Relaxed structures: Fm-3m SnTe(100) on P212121 ZnO2H2(101)

5 cells of SnTe(100) on 2 of ZnO2H2(101), with [031] along [10-1]; the film is strained by +1.0% and −3.3% in the plane and +0.3% along its normal. The learned potential PET-MAD placed the film on the substrate, for up to three pairs of terminations. DFT then relaxed up to 6 Å on each side of the interface, with the rest of the substrate held and the rest of the film rigid, and the same atoms of each slab alone.

The interface (80 H, 80 O, 35 Sn, 35 Te and 40 Zn atoms), relaxed in r2SCAN+rVV10:
270
Lattice="0 9.6927 0 -10.1166 0 0 0 0 57.6" pbc="T T F"
H -8.133 3.234 7.204
H -3.074 3.234 7.204
O -7.919 3.789 7.956
O -2.86 3.789 7.956
H -9.19 6.08 8.28
H -4.132 6.08 8.28
H -6.6 3.274 8.681
H -1.542 3.274 8.681
Zn -9.302 3.902 9.24
Zn -4.244 3.902 9.24
O -9.501 5.95 9.185
O -4.442 5.95 9.185
O -5.884 2.949 9.314
O -0.826 2.949 9.314
H -5.955 6.852 9.358
H -0.897 6.852 9.358
O -6.641 7.531 9.56
O -1.582 7.531 9.56
Zn -8.303 6.942 10.344
Zn -3.245 6.942 10.344
Zn -5.866 9.026 10.376
Zn -0.808 9.026 10.376
O -9.119 8.716 10.802
O -4.06 8.716 10.802
H -8.463 9.452 10.835
H -3.404 9.452 10.835
Zn -6.767 2.59 10.956
Zn -1.709 2.59 10.956
O -8.461 3.541 11.038
O -3.402 3.541 11.038
O -7.007 0.611 11.161
O -1.949 0.611 11.161
H -9.145 3.171 11.635
H -4.086 3.171 11.635
H -8.297 5.033 11.745
H -3.239 5.033 11.745
O -8.198 5.982 12.036
O -3.139 5.982 12.036
H -6.922 0.452 12.143
H -1.863 0.452 12.143
O -5.628 2.946 12.529
O -0.57 2.946 12.529
H -9.327 8.555 12.535
H -4.268 8.555 12.535
H -5.749 3.884 12.805
H -0.691 3.884 12.805
H -6.699 5.786 12.915
H -1.64 5.786 12.915
O -6.007 5.451 13.534
O -0.949 5.451 13.534
O -9.506 8.35 13.48
O -4.448 8.35 13.48
Zn -9.368 6.387 13.55
Zn -4.31 6.387 13.55
H -5.934 9.197 13.746
H -0.875 9.197 13.746
O -6.644 0.198 13.759
O -1.586 0.198 13.759
Zn -5.79 1.922 14.172
Zn -0.732 1.922 14.172
Zn -8.319 9.424 14.619
Zn -3.261 9.424 14.619
O -9.174 1.455 15.031
O -4.115 1.455 15.031
H -8.463 2.149 15.044
H -3.404 2.149 15.044
Zn -6.856 4.916 15.218
Zn -1.797 4.916 15.218
O -7.011 2.969 15.298
O -1.953 2.969 15.298
O -8.53 5.893 15.262
O -3.472 5.893 15.262
H -9.241 5.545 15.863
H -4.183 5.545 15.863
H -8.287 7.408 15.946
H -3.228 7.408 15.946
O -8.164 8.349 16.244
O -3.106 8.349 16.244
H -6.888 2.738 16.258
H -1.83 2.738 16.258
H -9.417 1.259 16.681
H -4.359 1.259 16.681
O -5.635 5.34 16.695
O -0.576 5.34 16.695
H -5.758 6.281 16.994
H -0.699 6.281 16.994
H -6.712 8.144 17.077
H -1.654 8.144 17.077
O -9.54 1.028 17.642
O -4.482 1.028 17.642
O -6.001 7.796 17.678
O -0.943 7.796 17.678
Zn -9.385 8.773 17.722
Zn -4.326 8.773 17.722
H -5.934 1.847 17.896
H -0.875 1.847 17.896
O -6.644 2.541 17.909
O -1.586 2.541 17.909
Zn -5.79 4.265 18.321
Zn -0.732 4.265 18.321
Zn -8.319 2.074 18.768
Zn -3.261 2.074 18.768
O -9.174 3.798 19.181
O -4.115 3.798 19.181
H -8.463 4.492 19.194
H -3.404 4.492 19.194
O -7.011 5.311 19.448
O -1.953 5.311 19.448
Zn -6.856 7.258 19.367
Zn -1.797 7.258 19.367
O -8.53 8.236 19.411
O -3.472 8.236 19.411
H -9.241 7.888 20.012
H -4.183 7.888 20.012
H -8.287 0.058 20.096
H -3.228 0.058 20.096
O -8.164 0.999 20.394
O -3.106 0.999 20.394
H -6.888 5.08 20.408
H -1.83 5.08 20.408
H -9.417 3.602 20.831
H -4.359 3.602 20.831
O -5.635 7.683 20.845
O -0.576 7.683 20.845
H -5.758 8.624 21.143
H -0.699 8.624 21.143
H -6.712 0.794 21.227
H -1.654 0.794 21.227
O -6.001 0.446 21.828
O -0.943 0.446 21.828
O -9.54 3.371 21.791
O -4.482 3.371 21.791
Zn -9.385 1.423 21.872
Zn -4.326 1.423 21.872
H -5.934 4.19 22.046
H -0.875 4.19 22.046
O -6.644 4.884 22.058
O -1.586 4.884 22.058
Zn -5.79 6.608 22.471
Zn -0.732 6.608 22.471
Zn -8.319 4.417 22.918
Zn -3.261 4.417 22.918
O -9.174 6.141 23.325
O -4.119 6.138 23.328
H -8.47 6.833 23.346
H -3.414 6.829 23.352
O -8.54 0.847 23.548
O -3.473 0.863 23.546
Zn -6.83 9.624 23.542
Zn -1.771 9.627 23.542
O -6.975 7.662 23.626
O -1.91 7.666 23.626
H -9.229 0.513 24.17
H -4.165 0.527 24.166
H -8.268 2.425 24.246
H -3.238 2.43 24.252
O -8.151 3.364 24.531
O -3.115 3.367 24.538
H -6.824 7.459 24.574
H -1.758 7.454 24.573
H -9.464 5.923 24.956
H -4.424 5.949 24.96
O -5.656 0.298 25.056
O -0.6 0.304 25.059
H -5.756 1.248 25.342
H -0.701 1.257 25.334
H -6.642 3.125 25.415
H -1.625 3.136 25.385
O -9.569 5.722 25.927
O -4.544 5.746 25.93
O -5.931 2.767 25.995
O -0.924 2.776 25.976
Zn -9.364 3.738 26.03
Zn -4.297 3.777 26.053
H -5.97 6.578 26.272
H -0.897 6.555 26.285
O -6.644 7.295 26.352
O -1.573 7.272 26.351
Zn -8.429 6.935 26.816
Zn -5.783 9.043 26.774
Zn -0.766 9.044 26.769
Zn -3.347 6.887 26.854
O -9.182 8.507 27.518
O -4.111 8.462 27.527
O -8.396 3.445 27.633
Zn -1.789 2.393 27.748
O -3.251 3.632 27.654
H -8.521 9.205 27.693
H -3.434 9.153 27.698
Zn -6.753 2.47 27.815
O -1.972 0.43 27.853
O -6.871 0.512 27.879
H -9.068 3.17 28.298
H -3.884 3.624 28.397
H -6.058 4.627 28.564
H -1.802 0.185 28.786
H -6.815 0.287 28.826
O -5.755 3.774 28.897
O -0.45 2.846 29.063
H -0.579 3.783 29.281
Te -5.309 6.993 31.065
Te -1.252 8.956 31.131
Te -7.334 1.22 31.181
Sn -6.1 4.009 31.161
Te -9.309 5.107 31.206
Sn -4.191 0.165 31.301
Sn -0.158 2.183 31.282
Te -3.228 3.1 31.279
Sn -2.143 6.024 31.269
Sn -8.234 7.963 31.294
Sn -5.288 6.957 34.222
Te -4.289 0.201 34.302
Sn -7.329 1.219 34.343
Sn -3.261 3.118 34.33
Sn -9.287 5.041 34.303
Te -2.251 6.04 34.278
Te -8.328 7.978 34.298
Sn -1.237 8.975 34.311
Te -6.298 4.089 34.438
Te -0.234 2.162 34.473
Sn -4.306 0.21 37.554
Te -7.341 1.179 37.554
Sn -0.26 2.149 37.554
Te -3.295 3.118 37.554
Sn -6.33 4.087 37.554
Te -9.365 5.057 37.554
Sn -2.283 6.026 37.554
Te -5.318 6.995 37.554
Sn -8.353 7.964 37.554
Te -1.271 8.934 37.554
Te -4.306 0.21 40.731
Sn -7.341 1.179 40.731
Te -0.26 2.149 40.731
Sn -3.295 3.118 40.731
Te -6.33 4.087 40.731
Sn -9.365 5.057 40.731
Te -2.283 6.026 40.731
Sn -5.318 6.995 40.731
Te -8.353 7.964 40.731
Sn -1.271 8.934 40.731
Sn -4.306 0.21 43.909
Te -7.341 1.179 43.909
Sn -0.26 2.149 43.909
Te -3.295 3.118 43.909
Sn -6.33 4.087 43.909
Te -9.365 5.057 43.909
Sn -2.283 6.026 43.909
Te -5.318 6.995 43.909
Sn -8.353 7.964 43.909
Te -1.271 8.934 43.909
Te -4.321 0.209 47.138
Te -0.274 2.148 47.138
Te -6.344 4.087 47.138
Te -2.298 6.025 47.138
Te -8.368 7.963 47.138
Sn -7.345 1.182 47.197
Sn -3.298 3.121 47.197
Sn -9.368 5.059 47.197
Sn -5.322 6.998 47.197
Sn -1.275 8.937 47.197
Sn -4.305 0.217 50.133
Sn -0.258 2.156 50.133
Sn -6.328 4.094 50.133
Sn -2.281 6.033 50.133
Sn -8.351 7.971 50.133
Te -7.35 1.176 50.247
Te -3.303 3.115 50.247
Te -9.373 5.053 50.247
Te -5.327 6.992 50.247
Te -1.28 8.93 50.247

The strained slab of Fm-3m SnTe(100) alone (35 Sn and 35 Te atoms), relaxed in r2SCAN+rVV10:
70
Lattice="0 9.6927 0 -10.1166 0 0 0 0 33.6" pbc="T T F"
Te -7.463 1.198 7.291
Te -3.414 3.134 7.291
Te -9.483 5.071 7.292
Te -5.434 7.011 7.293
Te -1.387 8.95 7.29
Sn -4.277 0.214 7.408
Sn -0.235 2.153 7.408
Sn -6.303 4.093 7.407
Sn -2.254 6.031 7.403
Sn -8.325 7.968 7.407
Sn -7.399 1.194 10.341
Sn -3.354 3.129 10.34
Sn -9.425 5.071 10.339
Sn -5.376 7.005 10.339
Sn -1.333 8.949 10.338
Te -4.396 0.223 10.399
Te -0.353 2.164 10.397
Te -6.419 4.098 10.397
Te -2.376 6.04 10.396
Te -8.445 7.98 10.399
Sn -4.355 0.22 13.617
Te -7.39 1.189 13.617
Sn -0.308 2.158 13.617
Te -3.343 3.127 13.617
Sn -6.378 4.097 13.617
Te -9.413 5.066 13.617
Sn -2.332 6.035 13.617
Te -5.367 7.005 13.617
Sn -8.402 7.974 13.617
Te -1.32 8.943 13.617
Te -4.355 0.22 16.794
Sn -7.39 1.189 16.794
Te -0.308 2.158 16.794
Sn -3.343 3.127 16.794
Te -6.378 4.097 16.794
Sn -9.413 5.066 16.794
Te -2.332 6.035 16.794
Sn -5.367 7.005 16.794
Te -8.402 7.974 16.794
Sn -1.32 8.943 16.794
Sn -4.355 0.22 19.972
Te -7.39 1.189 19.972
Sn -0.308 2.158 19.972
Te -3.343 3.127 19.972
Sn -6.378 4.097 19.972
Te -9.413 5.066 19.972
Sn -2.332 6.035 19.972
Te -5.367 7.005 19.972
Sn -8.402 7.974 19.972
Te -1.32 8.943 19.972
Te -4.37 0.219 23.201
Te -0.323 2.157 23.201
Te -6.393 4.096 23.201
Te -2.346 6.034 23.201
Te -8.416 7.973 23.201
Sn -7.394 1.192 23.26
Sn -3.347 3.13 23.26
Sn -9.417 5.069 23.26
Sn -5.37 7.007 23.26
Sn -1.324 8.946 23.26
Sn -4.354 0.227 26.196
Sn -0.307 2.165 26.196
Sn -6.377 4.104 26.196
Sn -2.33 6.042 26.196
Sn -8.4 7.981 26.196
Te -7.399 1.185 26.31
Te -3.352 3.124 26.31
Te -9.422 5.063 26.31
Te -5.375 7.001 26.31
Te -1.329 8.94 26.31
